Relaxed structures: F-43m BAs(110) on P63/mmc GaSe(0001)

4 cells of BAs(110) on 5 of GaSe(0001), with [1-10] along [1-100]; the film is strained by −1.8% and −3.7% in the plane and +0.8% along its normal. The learned potential PET-MAD placed the film on the substrate, for up to three pairs of terminations. DFT then relaxed up to 6 Å on each side of the interface, with the rest of the substrate held and the rest of the film rigid, and the same atoms of each slab alone.

The interface (56 As, 56 B, 30 Ga and 30 Se atoms), relaxed in r2SCAN+rVV10:
172
Lattice="0 6.5082 0 -9.3937 -3.2541 0 0 0 60.48" pbc="T T F"
Se -5.637 -1.081 6.956
Se -7.516 2.173 6.956
Se -3.759 2.173 6.956
Se -0.001 2.173 6.956
Se -1.88 5.427 6.956
Ga -7.517 -2.167 8.12
Ga -5.638 1.087 8.12
Ga -1.881 1.087 8.12
Ga -3.76 4.341 8.12
Ga -0.002 4.341 8.12
Ga -7.514 -2.17 10.56
Ga -9.393 1.084 10.56
Ga -5.635 1.084 10.56
Ga -1.878 1.085 10.56
Ga -3.756 4.339 10.56
Se -5.636 -1.085 11.722
Se -7.515 2.169 11.722
Se -3.758 2.169 11.722
Se 0 2.169 11.722
Se -1.879 5.423 11.722
Se -7.515 -2.169 14.981
Se -5.636 1.085 14.981
Se -1.879 1.085 14.981
Se -3.758 4.339 14.981
Se 0 4.339 14.981
Ga -5.636 -1.085 16.141
Ga -7.515 2.169 16.141
Ga -3.758 2.169 16.141
Ga 0 2.169 16.141
Ga -1.879 5.423 16.141
Ga -5.636 -1.085 18.574
Ga -7.515 2.169 18.574
Ga -3.758 2.169 18.574
Ga 0 2.169 18.574
Ga -1.879 5.423 18.574
Se -7.515 -2.169 19.733
Se -5.636 1.085 19.733
Se -1.879 1.085 19.733
Se -3.758 4.339 19.733
Se 0 4.339 19.733
Se -5.636 -1.085 22.993
Se -7.515 2.169 22.993
Se -3.758 2.169 22.993
Se 0 2.169 22.993
Se -1.879 5.423 22.993
Ga -5.636 1.081 24.146
Ga -1.878 1.08 24.144
Ga -7.515 -2.168 24.15
Ga -3.759 4.345 24.155
Ga -0.001 4.341 24.154
Ga -7.512 -2.162 26.582
Ga -5.635 1.07 26.575
Ga -1.873 1.074 26.57
Ga -0.002 4.338 26.589
Ga -3.759 4.351 26.592
Se -7.502 2.171 27.727
Se -3.752 2.168 27.706
Se -0.009 2.168 27.731
Se -5.644 -1.084 27.765
Se -1.874 5.426 27.762
As -8.35 -2.7 30.982
As -8.351 0.561 30.982
As -3.663 0.556 30.981
As -3.663 3.813 30.982
B -7.335 -1.069 31.535
B -7.33 2.184 31.544
B -2.643 2.184 31.537
B -2.639 5.439 31.539
B -9.38 -2.695 32.878
As -5.872 -1.069 32.892
B -9.38 0.557 32.878
B -4.683 0.557 32.881
As -5.869 2.185 32.898
As -1.176 2.185 32.891
B -4.683 3.813 32.881
As -1.172 5.439 32.891
As -8.228 -2.696 34.587
B -7.032 -1.069 34.614
As -8.229 0.557 34.587
As -3.53 0.557 34.588
B -7.033 2.185 34.615
B -2.335 2.185 34.614
As -3.531 3.812 34.587
B -2.334 5.439 34.613
B -9.371 -2.697 36.302
As -5.872 -1.069 36.301
B -9.371 0.557 36.302
B -4.675 0.557 36.302
As -5.872 2.185 36.301
As -1.175 2.184 36.301
B -4.675 3.811 36.302
As -1.175 5.439 36.301
As -8.22 -2.697 38.004
B -7.023 -1.07 38.005
As -8.22 0.557 38.004
As -3.524 0.557 38.004
B -7.023 2.184 38.005
B -2.326 2.184 38.005
As -3.524 3.812 38.004
B -2.326 5.438 38.005
B -9.371 -2.697 39.708
As -5.872 -1.069 39.708
B -9.371 0.557 39.708
B -4.675 0.557 39.708
As -5.872 2.185 39.708
As -1.175 2.184 39.708
B -4.675 3.811 39.708
As -1.175 5.439 39.708
As -8.22 -2.697 41.411
B -7.023 -1.07 41.411
As -8.22 0.557 41.411
As -3.524 0.557 41.411
B -7.023 2.184 41.411
B -2.326 2.184 41.411
As -3.524 3.812 41.411
B -2.326 5.438 41.411
B -9.371 -2.697 43.115
As -5.872 -1.069 43.114
B -9.371 0.557 43.115
B -4.675 0.557 43.115
As -5.872 2.185 43.114
As -1.175 2.184 43.114
B -4.675 3.811 43.115
As -1.175 5.439 43.114
As -8.22 -2.697 44.818
B -7.023 -1.07 44.818
As -8.22 0.557 44.818
As -3.524 0.557 44.818
B -7.023 2.184 44.818
B -2.326 2.184 44.818
As -3.524 3.812 44.818
B -2.326 5.438 44.818
B -9.371 -2.697 46.522
As -5.872 -1.069 46.521
B -9.371 0.557 46.522
B -4.675 0.557 46.522
As -5.872 2.185 46.521
As -1.175 2.184 46.521
B -4.675 3.811 46.522
As -1.175 5.439 46.521
As -8.22 -2.697 48.224
B -7.023 -1.07 48.225
As -8.22 0.557 48.224
As -3.524 0.557 48.224
B -7.023 2.184 48.225
B -2.326 2.184 48.225
As -3.524 3.812 48.224
B -2.326 5.438 48.225
B -9.374 -2.698 49.907
As -5.877 -1.069 49.931
B -9.374 0.556 49.907
B -4.677 0.556 49.907
As -5.877 2.185 49.931
As -1.18 2.185 49.931
B -4.677 3.811 49.907
As -1.18 5.439 49.931
As -8.216 -2.698 51.625
As -8.216 0.556 51.625
As -3.519 0.556 51.625
As -3.519 3.81 51.625
B -7.029 -1.072 51.652
B -7.029 2.182 51.652
B -2.332 2.182 51.652
B -2.332 5.436 51.652
B -4.974 0.554 52.971
B -0.277 0.554 52.971
B -4.974 3.808 52.971
B -0.277 3.808 52.971
As -5.987 -1.073 53.535
As -5.987 2.181 53.535
As -1.29 2.181 53.535
As -1.29 5.435 53.535

The strained slab of F-43m BAs(110) alone (56 As and 56 B atoms), relaxed in r2SCAN+rVV10:
112
Lattice="0 6.5082 0 -9.3937 -3.2541 0 0 0 35.84" pbc="T T F"
As -8.356 -2.691 6.636
As -8.356 0.563 6.636
As -3.659 0.563 6.636
As -3.66 3.817 6.636
B -7.343 -1.064 7.204
B -7.343 2.19 7.204
B -2.647 2.191 7.204
B -2.647 5.444 7.204
B -9.386 -2.691 8.534
B -9.387 0.563 8.534
B -4.689 0.563 8.534
B -4.689 3.817 8.534
As -5.876 -1.064 8.554
As -5.876 2.19 8.554
As -1.18 2.19 8.554
As -1.18 5.445 8.554
As -8.235 -2.692 10.243
As -8.235 0.562 10.243
As -3.538 0.562 10.243
As -3.538 3.816 10.243
B -7.039 -1.065 10.273
B -7.039 2.189 10.273
B -2.342 2.189 10.273
B -2.342 5.443 10.273
B -9.38 -2.693 11.959
As -5.88 -1.065 11.958
B -9.38 0.561 11.959
B -4.683 0.561 11.959
As -5.88 2.189 11.958
As -1.183 2.189 11.958
B -4.683 3.815 11.959
As -1.183 5.443 11.958
As -8.229 -2.692 13.661
B -7.031 -1.066 13.662
As -8.229 0.562 13.661
As -3.532 0.562 13.661
B -7.031 2.188 13.662
B -2.334 2.188 13.662
As -3.532 3.816 13.661
B -2.334 5.442 13.662
B -9.38 -2.693 15.365
As -5.88 -1.065 15.365
B -9.38 0.561 15.365
B -4.683 0.561 15.365
As -5.88 2.189 15.365
As -1.183 2.189 15.365
B -4.683 3.815 15.365
As -1.183 5.443 15.365
As -8.229 -2.692 17.068
B -7.031 -1.066 17.069
As -8.229 0.562 17.068
As -3.532 0.562 17.068
B -7.031 2.188 17.069
B -2.334 2.188 17.069
As -3.532 3.816 17.068
B -2.334 5.442 17.069
B -9.38 -2.693 18.772
As -5.88 -1.065 18.771
B -9.38 0.561 18.772
B -4.683 0.561 18.772
As -5.88 2.189 18.771
As -1.183 2.189 18.771
B -4.683 3.815 18.772
As -1.183 5.443 18.771
As -8.229 -2.692 20.475
B -7.031 -1.066 20.475
As -8.229 0.562 20.475
As -3.532 0.562 20.475
B -7.031 2.188 20.475
B -2.334 2.188 20.475
As -3.532 3.816 20.475
B -2.334 5.442 20.475
B -9.38 -2.693 22.179
As -5.88 -1.065 22.178
B -9.38 0.561 22.179
B -4.683 0.561 22.179
As -5.88 2.189 22.178
As -1.183 2.189 22.178
B -4.683 3.815 22.179
As -1.183 5.443 22.178
As -8.229 -2.692 23.881
B -7.031 -1.066 23.882
As -8.229 0.562 23.881
As -3.532 0.562 23.881
B -7.031 2.188 23.882
B -2.334 2.188 23.882
As -3.532 3.816 23.881
B -2.334 5.442 23.882
B -9.382 -2.693 25.565
As -5.885 -1.065 25.588
B -9.382 0.561 25.565
B -4.685 0.561 25.565
As -5.885 2.189 25.588
As -1.188 2.189 25.588
B -4.685 3.815 25.565
As -1.188 5.444 25.588
As -8.224 -2.694 27.282
B -7.037 -1.068 27.309
As -8.224 0.561 27.282
As -3.527 0.56 27.282
B -7.037 2.186 27.309
B -2.34 2.186 27.309
As -3.527 3.815 27.282
B -2.34 5.441 27.309
B -4.982 0.558 28.628
B -0.285 0.558 28.628
B -4.982 3.812 28.628
B -0.285 3.812 28.628
As -5.995 -1.069 29.192
As -5.995 2.185 29.192
As -1.298 2.185 29.192
As -1.298 5.439 29.192
